Relaxed point defects in W3O8Zn3 (R-3m)

Each is one defect in a periodic cell, named by the atoms that it adds and removes. Nearby atoms may have rearranged, and its site needn't be the most stable one. Unless it was free, the lattice is the bulk crystal's, which may come from another functional.

Zn in place of one O atom (O47W18Zn19, charge -2), loosely relaxed in r2SCAN:
84
Lattice="-8.6363 -4.9862 0 -8.6363 4.9862 0 -2.8788 -1.6621 -12.9343" pbc="T T T"
Zn -12.379 2.299 -12.863
Zn -11.411 -3.107 -12.425
Zn -9.127 1.469 -12.434
Zn -14.503 1.024 -11.996
Zn -5.833 0.022 -11.16
Zn -8.715 -4.954 -11.108
Zn -11.613 0.004 -11.091
O -11.562 -3.317 -10.516
O -8.74 1.636 -10.541
O -10.167 -5.828 -10.069
O -14.457 -3.31 -10.051
O -8.746 -3.24 -10.066
O -15.904 -0.921 -10.106
O -13.014 -0.934 -10.083
O -7.341 -0.835 -10.069
O -4.314 -0.844 -10.068
O -11.56 1.748 -10.088
O -10.132 -0.837 -10.004
W -14.46 0.201 -9.224
W -16.058 -2.599 -9.064
W -7.097 -2.562 -9.101
W -4.566 -2.563 -9.093
W -11.557 -4.805 -9.035
W -12.862 -2.606 -9.038
W -10.308 -2.576 -9.013
W -8.726 0.184 -9.023
W -9.979 2.405 -9.038
O -14.466 -1.69 -7.968
O -7.194 -4.143 -7.911
O -8.744 -1.636 -7.903
O -2.901 -1.639 -7.928
O -13.084 0.845 -7.909
O -12.963 -4.155 -7.781
O -10.166 -4.125 -7.779
O -17.322 -1.716 -7.802
O -11.611 -1.728 -7.763
O -5.831 -1.749 -7.808
O -7.317 0.845 -7.789
O -10.115 0.884 -7.773
Zn -8.636 -4.975 -6.919
Zn -11.63 0.017 -6.911
Zn -5.824 -0.024 -6.912
Zn -14.421 -1.655 -6.03
Zn -8.675 -1.661 -5.981
Zn -2.898 -1.664 -6.006
O -12.946 -2.506 -5.076
O -10.16 -2.514 -5.083
O -7.177 -2.533 -5.098
O -4.388 -2.533 -5.107
O -14.41 0.049 -5.078
O -8.68 0.058 -5.086
O -2.911 0.059 -5.111
O -10.06 2.46 -5.086
O -7.272 2.466 -5.106
O -8.647 -4.984 -4.964
O -5.796 -0.003 -4.968
O -11.549 0.003 -4.944
W -10.272 -4.069 -3.856
W -5.781 -1.848 -3.858
W -7.388 0.924 -3.86
W -8.661 3.139 -3.851
W -7.061 -4.064 -3.829
W -11.549 -1.851 -3.826
W -13.132 0.932 -3.831
W -9.95 0.929 -3.822
W -4.186 0.919 -3.85
O -7.189 -0.812 -2.86
O -4.39 -0.814 -2.859
O -1.445 -0.824 -2.872
O -8.665 -3.377 -2.843
O -15.902 -0.811 -2.844
O -12.948 -0.806 -2.809
O -10.144 -0.809 -2.825
O -11.547 1.639 -2.813
O -5.793 1.606 -2.842
O -11.538 -3.374 -2.361
O -5.754 -3.293 -2.339
O -8.641 1.662 -2.348
Zn -14.424 -1.671 -1.798
Zn -8.665 -1.682 -1.804
Zn -2.946 -1.616 -1.649
Zn -5.25 -2.946 -0.454
Zn -8.157 1.514 -0.451
Zn -2.737 0.889 -0.442

Zn in place of one O atom (O47W18Zn19, charge -4), loosely relaxed in r2SCAN:
84
Lattice="-8.6363 -4.9862 0 -8.6363 4.9862 0 -2.8788 -1.6621 -12.9343" pbc="T T T"
Zn -18.265 -1.875 -12.808
Zn -12.116 -4.027 -12.456
Zn -12.077 2.675 -12.185
Zn -14.233 1.366 -12.032
Zn -11.58 -0.07 -11.214
Zn -5.859 0.031 -11.172
Zn -17.397 -0.127 -11.137
O -11.618 -3.433 -10.542
O -8.718 1.635 -10.462
O -8.75 -3.345 -10.122
O -15.893 -0.969 -10.084
O -13.02 -0.964 -10.13
O -7.334 -0.882 -10.107
O -4.288 -0.863 -10.103
O -11.505 1.672 -10.084
O -14.469 -3.357 -10.021
O -18.793 -0.89 -9.955
O -10.138 -0.901 -10.049
W -14.468 0.137 -9.212
W -13.206 2.337 -9.206
W -12.867 -2.636 -9.057
W -10.311 -2.635 -9.075
W -7.113 -2.647 -9.128
W -11.59 -4.848 -9.009
W -16.071 -2.65 -9.02
W -8.717 0.131 -9.047
W -9.969 2.339 -8.988
O -14.441 -1.714 -7.956
O -5.819 -1.781 -7.9
O -8.756 -1.71 -7.947
O -15.834 0.803 -7.894
O -13.096 0.807 -7.925
O -11.593 3.276 -7.931
O -12.977 -4.174 -7.764
O -10.183 -4.149 -7.776
O -11.599 -1.759 -7.805
O -10.111 0.787 -7.766
O -7.316 0.764 -7.782
O -17.316 -1.772 -7.737
Zn -8.658 -4.994 -6.933
Zn -5.82 -0.107 -6.916
Zn -11.657 -0.027 -6.917
Zn -14.418 -1.667 -6.028
Zn -2.918 -1.672 -6.016
Zn -8.695 -1.64 -6.022
O -12.942 -2.505 -5.075
O -10.169 -2.504 -5.099
O -7.185 -2.502 -5.112
O -4.402 -2.516 -5.1
O -14.411 0.06 -5.112
O -8.679 0.052 -5.066
O -2.923 0.056 -5.118
O -10.073 2.455 -5.094
O -7.273 2.452 -5.119
O -8.66 -4.974 -4.99
O -5.801 -0.004 -4.96
O -11.55 0.003 -4.946
W -10.272 -4.067 -3.869
W -7.068 -4.054 -3.857
W -8.665 3.143 -3.875
W -11.544 -1.847 -3.821
W -5.799 -1.843 -3.844
W -13.148 0.934 -3.84
W -9.95 0.938 -3.809
W -7.39 0.933 -3.835
W -4.188 0.921 -3.844
O -8.669 -3.37 -2.877
O -15.905 -0.802 -2.905
O -4.4 -0.807 -2.861
O -1.448 -0.818 -2.885
O -12.958 -0.809 -2.823
O -10.143 -0.803 -2.821
O -7.212 -0.811 -2.825
O -11.556 1.646 -2.814
O -5.788 1.635 -2.835
O -11.526 -3.383 -2.358
O -5.766 -3.31 -2.354
O -8.623 1.726 -2.351
Zn -8.677 -1.681 -1.723
Zn -14.427 -1.639 -1.711
Zn -2.948 -1.584 -1.634
Zn -2.57 0.717 -0.397
Zn -13.404 1.798 -0.36
Zn -7.814 2.31 -0.403

Zn in place of one O atom (O47W18Zn19, charge +1, atomic moments summing to 0.9 μB), loosely relaxed in r2SCAN:
84
Lattice="-8.6363 -4.9862 0 -8.6363 4.9862 0 -2.8788 -1.6621 -12.9343" pbc="T T T"
Zn -11.773 -3.494 -12.455
Zn -14.644 1.458 -12.463
Zn -8.926 1.533 -12.462
Zn -17.219 -0.027 -11.104
Zn -11.504 0.007 -11.112
Zn -5.747 0.001 -11.1
O -11.479 -3.354 -10.568
O -14.375 1.63 -10.572
O -8.611 1.65 -10.575
O -8.59 -3.299 -10.103
O -18.701 -0.878 -10.108
O -15.733 -0.884 -10.091
O -12.935 -0.87 -10.057
O -10.034 -0.867 -10.119
O -7.226 -0.864 -10.112
O -4.255 -0.847 -10.121
O -11.499 1.713 -10.098
O -14.346 -3.308 -10.045
W -11.473 -4.834 -9.091
W -15.97 -2.594 -9.073
W -12.765 -2.599 -9.08
W -10.183 -2.599 -9.102
W -7.012 -2.597 -9.089
W -14.37 0.174 -9.061
W -8.623 0.166 -9.094
W -13.089 2.401 -9.098
W -9.891 2.386 -9.087
O -14.365 -1.678 -7.97
O -8.623 -1.684 -7.985
O -11.486 3.325 -7.984
O -5.738 -1.715 -7.85
O -17.266 -1.702 -7.845
O -15.793 0.846 -7.842
O -10.013 0.844 -7.841
O -7.243 0.843 -7.834
O -12.98 0.867 -7.831
O -12.842 -4.131 -7.719
O -11.475 -1.77 -7.723
Zn -8.838 -4.869 -7.134
Zn -11.499 0.015 -6.925
Zn -5.768 -0.014 -6.924
Zn -11.021 -3.608 -6.714
Zn -14.394 -1.662 -6.039
Zn -8.592 -1.629 -6.04
Zn -11.519 3.27 -6.04
O -10.147 -2.541 -5.19
O -2.874 0.087 -5.185
O -12.879 -2.537 -5.142
O -7.143 -2.513 -5.139
O -14.383 0.048 -5.135
O -8.631 0.057 -5.125
O -13.005 2.462 -5.134
O -10.031 2.455 -5.141
O -7.232 2.457 -5.139
O -8.656 -4.974 -5.034
O -11.513 -0.008 -4.978
O -5.749 0.006 -4.976
W -11.522 -1.837 -3.855
W -5.761 -1.85 -3.89
W -15.674 0.917 -3.914
W -13.116 0.921 -3.893
W -9.916 0.927 -3.883
W -7.355 0.926 -3.888
W -8.632 3.142 -3.924
W -10.206 -4.08 -3.838
W -4.171 0.925 -3.845
O -8.648 -3.351 -2.898
O -15.904 -0.792 -2.892
O -12.922 -0.827 -2.865
O -10.1 -0.827 -2.899
O -7.142 -0.801 -2.862
O -4.337 -0.812 -2.898
O -1.428 -0.812 -2.889
O -11.515 1.592 -2.874
O -5.745 1.625 -2.871
O -11.504 -3.316 -2.363
O -14.396 1.655 -2.406
O -8.626 1.687 -2.407
Zn -14.432 -1.647 -1.856
Zn -11.528 3.299 -1.853
Zn -8.624 -1.653 -1.847
Zn -11.239 -3.102 -0.478
Zn -14.115 1.76 -0.504
Zn -8.382 1.852 -0.504

Zn in place of one O atom (O47W18Zn19, charge +3, atomic moments summing to 1 μB), loosely relaxed in r2SCAN:
84
Lattice="-8.6363 -4.9862 0 -8.6363 4.9862 0 -2.8788 -1.6621 -12.9343" pbc="T T T"
Zn -11.805 -3.558 -12.486
Zn -8.983 1.527 -12.484
Zn -6.151 -3.551 -12.374
Zn -8.608 -4.966 -11.121
Zn -11.517 -0.028 -11.134
Zn -5.79 0.021 -11.135
O -11.529 -3.422 -10.568
O -8.731 1.707 -10.566
O -5.731 -3.304 -10.539
O -10.119 -5.838 -10.146
O -14.424 -3.265 -10.078
O -8.608 -3.264 -10.076
O -12.987 -0.876 -10.085
O -10.045 -0.878 -10.077
O -4.294 -0.857 -10.121
O -15.77 -0.829 -10.075
O -7.258 -0.83 -10.085
O -11.53 1.705 -10.121
W -11.53 -4.906 -9.09
W -16.011 -2.575 -9.108
W -12.794 -2.599 -9.095
W -10.24 -2.598 -9.108
W -7.023 -2.573 -9.069
W -4.416 -2.546 -9.072
W -14.379 0.199 -9.068
W -8.654 0.2 -9.093
W -10.016 2.444 -9.086
O -14.399 -1.673 -8.017
O -8.654 -1.656 -8.016
O -12.935 -4.125 -7.863
O -10.109 -4.131 -7.88
O -11.519 -1.751 -7.859
O -17.271 -1.697 -7.879
O -10.044 0.841 -7.859
O -7.281 0.88 -7.858
O -7.128 -4.111 -7.831
O -5.779 -1.692 -7.837
O -12.994 0.836 -7.836
Zn -8.621 -4.974 -6.952
Zn -11.507 -0.049 -6.945
Zn -5.801 0.039 -6.947
Zn -2.96 -1.678 -6.785
Zn -14.384 -1.657 -6.089
Zn -8.625 -1.658 -6.089
O -12.897 -2.492 -5.168
O -10.118 -2.494 -5.179
O -7.155 -2.527 -5.172
O -4.345 -2.509 -5.24
O -8.602 0.045 -5.166
O -14.399 0.051 -5.172
O -2.872 0.06 -5.228
O -10.013 2.465 -5.222
O -7.214 2.452 -5.175
O -17.258 0.005 -5.02
O -11.5 0.001 -5.014
O -5.748 0.009 -5.016
Zn -11.492 3.332 -4.206
W -10.211 -4.009 -3.941
W -5.793 -1.851 -3.939
W -11.505 -1.823 -3.921
W -15.678 0.918 -3.919
W -13.133 0.891 -3.938
W -9.865 0.888 -3.926
W -7.327 0.916 -3.917
W -4.163 0.979 -3.928
W -8.573 3.128 -3.939
O -8.644 -3.376 -2.911
O -15.878 -0.814 -2.909
O -12.912 -0.781 -2.89
O -10.104 -0.785 -2.897
O -7.129 -0.824 -2.887
O -4.3 -0.83 -2.943
O -5.726 1.61 -2.895
O -11.503 1.673 -2.941
O -10.069 4.156 -2.925
O -11.492 -3.295 -2.442
O -14.387 1.663 -2.444
O -8.596 1.663 -2.438
Zn -14.392 -1.658 -1.87
Zn -8.632 -1.667 -1.871
Zn -2.856 -1.65 -1.663
Zn -11.256 -3.111 -0.533
Zn -14.158 1.796 -0.536
Zn -8.321 1.784 -0.531

Zn in place of one O atom (O47W18Zn19, charge -1, atomic moments summing to 0.5 μB), loosely relaxed in r2SCAN:
84
Lattice="-8.6363 -4.9862 0 -8.6363 4.9862 0 -2.8788 -1.6621 -12.9343" pbc="T T T"
Zn -11.79 3.144 -12.628
Zn -17.878 -2.53 -12.468
Zn -11.739 -3.966 -12.436
Zn -14.634 1.477 -12.07
Zn -17.353 -0.077 -11.104
Zn -11.588 -0.029 -11.118
Zn -5.84 -0.013 -11.124
O -11.595 -3.412 -10.536
O -8.743 1.691 -10.538
O -14.468 -3.335 -10.062
O -8.744 -3.308 -10.117
O -15.863 -0.931 -10.073
O -13.075 -0.921 -10.128
O -10.135 -0.884 -10.084
O -7.344 -0.887 -10.142
O -4.294 -0.881 -10.094
O -11.564 1.731 -10.099
O -10.17 -5.856 -10
W -7.118 -2.617 -9.175
W -14.461 0.145 -9.161
W -12.877 -2.637 -9.061
W -10.317 -2.615 -9.067
W -4.544 -2.61 -9.14
W -8.732 0.154 -9.084
W -11.582 -4.828 -9.004
W -16.07 -2.636 -9.046
W -9.978 2.374 -9.008
O -14.456 -1.712 -7.954
O -8.723 -1.688 -7.97
O -7.195 -4.14 -7.905
O -5.845 -1.776 -7.9
O -2.948 -1.689 -7.913
O -13.098 0.835 -7.898
O -12.994 -4.169 -7.787
O -10.172 -4.134 -7.787
O -17.319 -1.751 -7.776
O -11.611 -1.732 -7.83
O -10.12 0.811 -7.809
O -7.321 0.776 -7.833
Zn -8.646 -4.985 -6.918
Zn -5.845 -0.085 -6.898
Zn -11.632 -0.02 -6.901
Zn -14.41 -1.69 -6.008
Zn -8.669 -1.676 -6.016
Zn -11.547 3.303 -5.984
O -12.935 -2.539 -5.058
O -10.154 -2.536 -5.089
O -7.168 -2.528 -5.084
O -14.403 0.036 -5.092
O -8.661 0.026 -5.064
O -2.919 0.035 -5.088
O -13.025 2.447 -5.076
O -10.062 2.431 -5.092
O -7.266 2.433 -5.1
O -17.287 -0.013 -4.975
O -11.542 -0.027 -4.945
O -5.788 -0.024 -4.943
W -10.262 -4.091 -3.858
W -8.665 3.12 -3.865
W -11.533 -1.872 -3.815
W -5.777 -1.865 -3.824
W -15.694 0.902 -3.84
W -13.133 0.902 -3.83
W -9.945 0.907 -3.819
W -7.38 0.91 -3.823
W -4.181 0.896 -3.815
O -8.66 -3.408 -2.853
O -15.906 -0.829 -2.863
O -12.937 -0.83 -2.813
O -10.135 -0.831 -2.814
O -7.182 -0.826 -2.811
O -4.377 -0.832 -2.799
O -11.539 1.604 -2.801
O -5.785 1.606 -2.809
O -10.071 4.147 -2.84
O -11.507 -3.383 -2.332
O -14.4 1.644 -2.333
O -8.656 1.688 -2.342
Zn -14.427 -1.671 -1.762
Zn -8.652 -1.7 -1.795
Zn -11.544 3.306 -1.661
Zn -2.412 1.165 -0.456
Zn -8.535 2.26 -0.467
Zn -13.848 1.697 -0.442

Zn in place of one O atom (O47W18Zn19, charge -3, atomic moments summing to 0.7 μB), loosely relaxed in r2SCAN:
84
Lattice="-8.6363 -4.9862 0 -8.6363 4.9862 0 -2.8788 -1.6621 -12.9343" pbc="T T T"
Zn -18.294 -1.849 -12.83
Zn -11.914 -4.094 -12.455
Zn -12.079 2.773 -12.18
Zn -14.345 1.545 -11.936
Zn -11.567 -0.074 -11.215
Zn -5.875 0.023 -11.163
Zn -17.398 -0.13 -11.146
O -11.605 -3.432 -10.547
O -8.719 1.639 -10.474
O -13.039 -0.963 -10.158
O -8.758 -3.342 -10.131
O -15.885 -0.968 -10.091
O -10.144 -0.896 -10.052
O -7.355 -0.881 -10.121
O -4.283 -0.859 -10.12
O -11.512 1.714 -10.129
O -14.474 -3.358 -10.028
O -18.802 -0.886 -9.96
W -7.13 -2.64 -9.171
W -14.466 0.125 -9.232
W -13.191 2.348 -9.23
W -12.867 -2.641 -9.067
W -10.318 -2.633 -9.075
W -11.587 -4.836 -9.006
W -16.08 -2.658 -9.023
W -8.727 0.142 -9.05
W -9.963 2.346 -8.996
O -14.443 -1.703 -7.964
O -8.746 -1.714 -7.954
O -13.094 0.812 -7.968
O -5.825 -1.788 -7.943
O -2.969 -1.712 -7.939
O -15.824 0.813 -7.93
O -12.989 -4.178 -7.775
O -10.179 -4.142 -7.775
O -11.613 -1.752 -7.816
O -10.132 0.795 -7.78
O -7.316 0.757 -7.788
O -17.318 -1.761 -7.745
Zn -8.641 -4.981 -6.935
Zn -5.825 -0.127 -6.912
Zn -11.669 -0.027 -6.91
Zn -14.41 -1.678 -6.02
Zn -8.688 -1.667 -6.015
Zn -2.918 -1.679 -6.016
O -12.939 -2.523 -5.057
O -10.166 -2.524 -5.083
O -7.167 -2.51 -5.104
O -4.387 -2.53 -5.082
O -8.677 0.034 -5.065
O -2.921 0.039 -5.096
O -14.399 0.051 -5.103
O -10.078 2.441 -5.089
O -7.273 2.444 -5.12
O -8.659 -4.981 -4.988
O -5.79 -0.016 -4.952
O -11.55 -0.022 -4.937
W -10.267 -4.085 -3.855
W -7.062 -4.062 -3.854
W -8.67 3.128 -3.874
W -11.54 -1.866 -3.799
W -5.782 -1.854 -3.83
W -13.14 0.915 -3.824
W -9.946 0.921 -3.806
W -7.391 0.925 -3.833
W -4.184 0.903 -3.822
O -8.661 -3.386 -2.87
O -15.91 -0.81 -2.911
O -12.958 -0.827 -2.803
O -10.137 -0.822 -2.809
O -7.197 -0.818 -2.826
O -4.385 -0.82 -2.816
O -1.441 -0.829 -2.847
O -11.548 1.624 -2.797
O -5.79 1.624 -2.828
O -11.516 -3.402 -2.326
O -5.763 -3.319 -2.337
O -8.626 1.71 -2.346
Zn -14.46 -1.653 -1.719
Zn -8.653 -1.692 -1.742
Zn -2.925 -1.64 -1.608
Zn -2.504 0.838 -0.404
Zn -13.506 1.873 -0.389
Zn -7.918 2.376 -0.42

W in place of one Zn atom (O48W19Zn17, charge +2, atomic moments summing to 1.7 μB), loosely relaxed in r2SCAN:
84
Lattice="-8.6363 -4.9862 0 -8.6363 4.9862 0 -2.8788 -1.6621 -12.9343" pbc="T T T"
Zn -5.962 -3.394 -12.467
Zn -11.753 -3.453 -12.429
Zn -8.914 1.503 -12.431
Zn -11.506 0.013 -11.057
Zn -5.748 0.013 -11.054
Zn -8.633 -4.973 -11.038
O -11.519 -3.322 -10.554
O -5.761 -3.312 -10.585
O -8.65 1.67 -10.561
O -10.116 -5.83 -10.073
O -14.39 -3.261 -10.073
O -8.637 -3.254 -10.08
O -15.782 -0.852 -10.084
O -12.991 -0.848 -10.094
O -10.027 -0.843 -10.07
O -7.239 -0.839 -10.09
O -4.264 -0.841 -10.073
O -11.507 1.729 -10.074
W -11.513 -4.787 -9.056
W -15.994 -2.576 -9.078
W -12.79 -2.575 -9.066
W -10.232 -2.573 -9.072
W -7.033 -2.571 -9.08
W -4.473 -2.572 -9.083
W -14.389 0.197 -9.084
W -8.635 0.202 -9.065
W -9.911 2.409 -9.059
O -8.629 -1.651 -7.982
O -2.88 -1.654 -7.956
O -14.394 -1.646 -7.986
O -12.898 -4.111 -7.802
O -10.123 -4.109 -7.809
O -7.139 -4.114 -7.832
O -17.265 -1.711 -7.813
O -11.514 -1.706 -7.818
O -5.754 -1.716 -7.825
O -13.009 0.873 -7.828
O -10.019 0.874 -7.801
O -7.243 0.871 -7.818
Zn -8.625 -4.971 -6.946
Zn -11.521 0.015 -6.94
Zn -5.756 0.004 -6.944
Zn -2.888 -1.653 -6.055
Zn -14.399 -1.646 -6.087
Zn -8.639 -1.648 -6.084
O -12.92 -2.49 -5.127
O -10.127 -2.487 -5.136
O -7.168 -2.511 -5.129
O -14.41 0.058 -5.127
O -8.635 0.056 -5.127
O -7.236 2.475 -5.136
O -8.652 -4.978 -4.967
O -4.331 -2.483 -5.017
O -11.523 0.03 -4.958
O -5.752 0.006 -4.963
O -2.886 0.019 -5.026
O -10.078 2.505 -5.018
W -7.067 -4.063 -3.868
W -10.236 -3.978 -3.896
W -5.831 -1.86 -3.886
W -11.522 -1.808 -3.876
W -13.179 0.894 -3.885
W -9.867 0.898 -3.88
W -7.344 0.925 -3.88
W -4.17 1.004 -3.884
W -8.577 3.127 -3.892
O -8.655 -3.357 -2.868
O -15.885 -0.803 -2.863
O -10.123 -0.783 -2.861
O -7.162 -0.8 -2.853
O -5.756 1.622 -2.865
O -12.927 -0.788 -2.849
O -4.414 -0.766 -2.735
O -1.354 -0.761 -2.724
O -11.524 1.576 -2.73
O -11.51 -3.251 -2.388
O -5.806 -3.331 -2.384
O -8.584 1.657 -2.387
W -2.884 -1.644 -2.032
Zn -14.403 -1.658 -1.807
Zn -8.65 -1.652 -1.809
Zn -11.23 -3.122 -0.455
Zn -8.302 1.816 -0.458
Zn -5.534 -3.153 -0.45

W in place of one Zn atom (O48W19Zn17, charge +4), loosely relaxed in r2SCAN:
84
Lattice="-8.6363 -4.9862 0 -8.6363 4.9862 0 -2.8788 -1.6621 -12.9343" pbc="T T T"
Zn -11.803 -3.545 -12.417
Zn -6.117 -3.532 -12.448
Zn -8.971 1.525 -12.417
Zn -11.508 0.006 -11.061
Zn -5.748 0 -11.06
Zn -8.632 -4.984 -10.992
O -11.515 -3.338 -10.562
O -14.399 1.656 -10.606
O -8.646 1.667 -10.56
O -14.382 -3.271 -10.085
O -8.64 -3.253 -10.095
O -18.757 -0.858 -10.084
O -15.773 -0.872 -10.095
O -12.993 -0.856 -10.107
O -10.023 -0.85 -10.086
O -7.237 -0.855 -10.106
O -4.26 -0.849 -10.075
O -11.501 1.72 -10.075
W -11.514 -4.801 -9.06
W -15.984 -2.588 -9.091
W -12.79 -2.587 -9.074
W -10.234 -2.579 -9.091
W -7.029 -2.571 -9.098
W -14.376 0.181 -9.097
W -8.636 0.185 -9.074
W -13.102 2.407 -9.095
W -9.915 2.399 -9.059
O -14.391 -1.657 -8
O -8.629 -1.666 -8
O -2.882 -1.665 -7.959
O -15.774 0.863 -7.862
O -12.893 -4.117 -7.807
O -10.119 -4.113 -7.828
O -17.257 -1.723 -7.829
O -11.51 -1.712 -7.837
O -5.755 -1.731 -7.837
O -13.012 0.865 -7.838
O -10.011 0.862 -7.807
O -7.237 0.858 -7.839
Zn -17.257 0.007 -6.977
Zn -11.519 0.006 -6.956
Zn -5.754 -0.008 -6.958
Zn -14.396 -1.661 -6.11
Zn -8.637 -1.665 -6.11
Zn -2.886 -1.666 -6.061
O -12.92 -2.497 -5.13
O -10.122 -2.499 -5.146
O -7.169 -2.528 -5.137
O -14.408 0.041 -5.135
O -8.622 0.032 -5.13
O -7.225 2.455 -5.146
O -8.653 -4.997 -4.977
O -4.304 -2.484 -4.958
O -11.521 0.017 -4.958
O -5.744 -0.016 -4.959
O -2.89 -0.013 -4.98
O -10.092 2.49 -4.981
W -7.085 -4.09 -3.87
W -10.228 -3.973 -3.909
W -5.854 -1.891 -3.892
W -11.511 -1.807 -3.875
W -13.197 0.863 -3.891
W -9.839 0.866 -3.893
W -7.319 0.904 -3.876
W -4.171 1.019 -3.892
W -8.556 3.1 -3.91
O -8.665 -3.387 -2.859
O -15.9 -0.826 -2.861
O -12.918 -0.787 -2.839
O -10.118 -0.784 -2.85
O -7.141 -0.824 -2.839
O -5.738 1.602 -2.848
O -10.043 4.172 -2.659
O -4.379 -0.791 -2.629
O -11.508 1.592 -2.63
O -11.503 -3.256 -2.401
O -14.464 1.62 -2.386
O -8.569 1.637 -2.402
W -2.902 -1.673 -2.072
Zn -14.403 -1.662 -1.792
Zn -8.641 -1.67 -1.793
Zn -11.163 -3.096 -0.467
Zn -14.114 1.821 -0.46
Zn -8.258 1.847 -0.467

W in place of one Zn atom (O48W19Zn17, charge -2, atomic moments summing to 1.9 μB), loosely relaxed in r2SCAN:
84
Lattice="-8.6363 -4.9862 0 -8.6363 4.9862 0 -2.8788 -1.6621 -12.9343" pbc="T T T"
Zn -12.211 -3.796 -12.465
Zn -9.46 1.261 -12.469
Zn -14.373 1.638 -12.412
Zn -8.671 -4.999 -11.199
Zn -5.719 0.039 -11.192
Zn -11.452 0.005 -11.145
O -11.544 -3.356 -10.569
O -8.685 1.648 -10.572
O -5.735 -3.307 -10.521
O -14.385 -3.274 -10.08
O -8.624 -3.28 -10.065
O -18.744 -0.851 -10.063
O -10.021 -0.853 -10.066
O -15.793 -0.838 -10.069
O -12.969 -0.838 -10.078
O -7.209 -0.837 -10.078
O -4.272 -0.854 -10.029
O -11.511 1.715 -10.018
W -11.511 -4.797 -9.055
W -15.993 -2.576 -9.102
W -12.785 -2.584 -9.077
W -10.226 -2.592 -9.091
W -7.031 -2.574 -9.068
W -14.384 0.189 -9.068
W -8.625 0.194 -9.073
W -9.905 2.402 -9.052
W -4.47 -2.579 -9.035
O -14.394 -1.659 -7.975
O -8.628 -1.66 -7.968
O -2.867 -1.656 -7.936
O -12.902 -4.108 -7.802
O -10.116 -4.116 -7.815
O -7.139 -4.119 -7.813
O -17.254 -1.718 -7.814
O -11.505 -1.712 -7.833
O -5.763 -1.714 -7.792
O -13.004 0.851 -7.792
O -10.004 0.856 -7.793
O -7.231 0.873 -7.831
Zn -17.259 0.007 -6.935
Zn -11.502 -0.008 -6.914
Zn -5.756 0.015 -6.918
Zn -14.387 -1.659 -6.049
Zn -8.608 -1.631 -6.041
Zn -2.873 -1.648 -6.014
O -10.132 -2.431 -5.156
O -2.853 0.093 -5.157
O -12.906 -2.485 -5.115
O -7.135 -2.5 -5.128
O -14.422 0.052 -5.137
O -8.609 0.07 -5.095
O -12.984 2.453 -5.125
O -10.04 2.494 -5.056
O -7.22 2.453 -5.117
O -8.613 -4.967 -4.992
O -11.504 0.018 -4.961
O -5.744 0.009 -4.968
W -10.217 -3.975 -3.932
W -7.044 -4.046 -3.861
W -5.75 -1.853 -3.879
W -13.158 0.9 -3.892
W -4.128 0.954 -3.887
W -8.573 3.146 -3.876
W -11.514 -1.814 -3.85
W -9.871 0.92 -3.849
W -7.326 0.928 -3.833
O -8.622 -3.319 -2.899
O -4.243 -0.851 -2.946
O -15.867 -0.794 -2.867
O -10.101 -0.778 -2.851
O -1.357 -0.684 -2.875
O -5.715 1.609 -2.861
O -12.936 -0.81 -2.841
O -7.126 -0.811 -2.837
O -11.574 1.577 -2.823
O -11.474 -3.33 -2.407
O -14.368 1.674 -2.39
O -8.569 1.665 -2.367
W -11.278 3.253 -1.825
Zn -14.394 -1.662 -1.722
Zn -8.623 -1.659 -1.737
Zn -2.656 0.729 -0.468
Zn -4.994 -2.881 -0.447
Zn -9.215 2.332 -0.408

W in place of one Zn atom (O48W19Zn17, charge -4), loosely relaxed in r2SCAN:
84
Lattice="-8.6363 -4.9862 0 -8.6363 4.9862 0 -2.8788 -1.6621 -12.9343" pbc="T T T"
Zn -9.442 1.257 -12.518
W -14.428 -0.288 -11.842
Zn -17.082 0.08 -11.341
Zn -11.321 0.168 -11.292
Zn -5.699 -0.024 -11.18
O -11.451 -3.296 -10.564
O -14.324 1.652 -10.567
O -8.553 1.674 -10.569
O -12.97 -0.822 -10.193
O -8.554 -3.276 -10.107
O -15.617 -0.873 -10.097
O -18.622 -0.804 -10.142
O -9.985 -0.811 -10.082
O -7.166 -0.83 -10.076
O -4.209 -0.827 -10.084
O -11.437 1.752 -10.061
O -14.319 -3.298 -10.045
W -11.43 -4.766 -9.126
W -15.904 -2.596 -9.064
W -12.702 -2.587 -9.09
W -10.162 -2.569 -9.12
W -6.957 -2.577 -9.081
W -8.571 0.207 -9.086
W -13.054 2.435 -9.084
W -9.822 2.447 -9.098
W -14.301 0.237 -9.021
O -8.57 -1.636 -7.977
O -11.434 3.366 -7.988
O -10.049 -4.102 -7.854
O -14.308 -1.653 -7.948
O -11.436 -1.674 -7.87
O -12.822 -4.114 -7.831
O -7.096 -4.095 -7.788
O -17.178 -1.669 -7.849
O -5.69 -1.681 -7.815
O -12.897 0.917 -7.788
O -9.941 0.906 -7.825
O -7.177 0.869 -7.807
Zn -8.586 -4.951 -6.911
Zn -11.416 0.028 -6.949
Zn -5.676 0.026 -6.883
Zn -14.419 -1.685 -6.001
Zn -8.656 -1.64 -6.023
Zn -2.903 -1.638 -6.045
O -10.151 -2.548 -5.154
O -14.45 0.072 -5.168
O -10.04 2.497 -5.151
O -12.949 -2.581 -5.111
O -7.187 -2.483 -5.105
O -4.411 -2.463 -5.144
O -2.922 0.036 -5.079
O -8.651 0.081 -5.116
O -7.264 2.467 -5.083
O -8.667 -4.977 -4.982
O -11.535 -0.001 -5.034
O -5.787 0.027 -4.928
W -7.058 -4.042 -3.865
W -11.542 -1.862 -3.914
W -13.158 0.949 -3.937
W -9.963 0.956 -3.894
W -8.684 3.167 -3.85
W -10.256 -4.077 -3.848
W -5.782 -1.835 -3.831
W -7.401 0.931 -3.809
W -4.178 0.892 -3.788
O -10.174 -0.785 -2.953
O -8.657 -3.331 -2.865
O -15.87 -0.797 -2.877
O -12.942 -0.799 -2.95
O -11.574 1.625 -2.926
O -7.241 -0.813 -2.814
O -4.407 -0.835 -2.775
O -1.363 -0.769 -2.848
O -5.788 1.64 -2.813
O -11.503 -3.288 -2.361
O -14.38 1.645 -2.428
O -8.746 1.696 -2.36
Zn -14.369 -1.579 -1.797
Zn -8.787 -1.655 -1.715
Zn -12.01 2.646 -1.197
Zn -10.96 -2.932 -0.48
Zn -9.539 1.904 -0.51
Zn -10.344 -0.548 -0.062
Zn -13.068 -0.257 -0.05
